Relaxed structures from a DFT study of these cases:
- a (111) superlattice of perovskite SrTiO3 and LaScO3; 1 and 1 cation planes in turn, stress-free
- perovskite LaScO3; stress-free

They can include metastable forms, forms that only their symmetry keeps from distorting, and reference structures, such as a clean host or a free molecule. Many lattices were held, and may come from another functional. Learned potentials proposed many of the starting structures, and made any amorphous part.

A crystal, started in the perovskite structure (LaScSrTiO6), relaxed in PBEsol with the lattice free:
{"group": "Pc", "cell": {"a": 5.583, "b": 5.625, "c": 9.663, "beta": 125.14}, "sites": [["La", "2a", 0.4864, 0.2125, 0.9984], ["O", "2a", 0.0104, 0.0339, 0.2823], ["O", "2a", 0.0843, 0.4678, 0.7896], ["O", "2a", 0.4234, 0.0203, 0.7105], ["O", "2a", 0.4825, 0.4534, 0.2055], ["O", "2a", 0.5493, 0.2304, 0.4896], ["O", "2a", 0.9187, 0.2641, 0.0052], ["Sc", "2a", 0.7439, 0.2538, 0.7481], ["Sr", "2a", 0.9998, 0.2759, 0.4983], ["Ti", "2a", 0.2447, 0.2521, 0.2486]]}

A crystal, started in the perovskite structure (LaScSrTiO6), relaxed in r2SCAN+rVV10 with the lattice free:
{"group": "Pc", "cell": {"a": 5.607, "b": 5.628, "c": 9.697, "beta": 125.19}, "sites": [["La", "2a", 0.4875, 0.218, 0.9983], ["O", "2a", 0.0112, 0.0324, 0.2813], ["O", "2a", 0.0796, 0.4704, 0.7875], ["O", "2a", 0.4263, 0.0183, 0.7119], ["O", "2a", 0.4815, 0.4563, 0.2073], ["O", "2a", 0.5472, 0.2335, 0.4894], ["O", "2a", 0.922, 0.262, 0.0053], ["Sc", "2a", 0.744, 0.2532, 0.7481], ["Sr", "2a", 0.9991, 0.2727, 0.4984], ["Ti", "2a", 0.245, 0.2514, 0.2488]]}

A crystal, started in the perovskite structure (LaScSrTiO6), relaxed in LDA with the lattice free:
{"group": "Pc", "cell": {"a": 5.54, "b": 5.571, "c": 9.581, "beta": 125.18}, "sites": [["La", "2a", 0.4868, 0.2135, 0.9982], ["O", "2a", 0.01, 0.0341, 0.2824], ["O", "2a", 0.0829, 0.4681, 0.7891], ["O", "2a", 0.4233, 0.0207, 0.7108], ["O", "2a", 0.4823, 0.4543, 0.2059], ["O", "2a", 0.5498, 0.2317, 0.4898], ["O", "2a", 0.92, 0.2638, 0.0052], ["Sc", "2a", 0.7439, 0.2536, 0.7481], ["Sr", "2a", 0.9997, 0.2762, 0.4982], ["Ti", "2a", 0.2446, 0.2521, 0.2485]]}
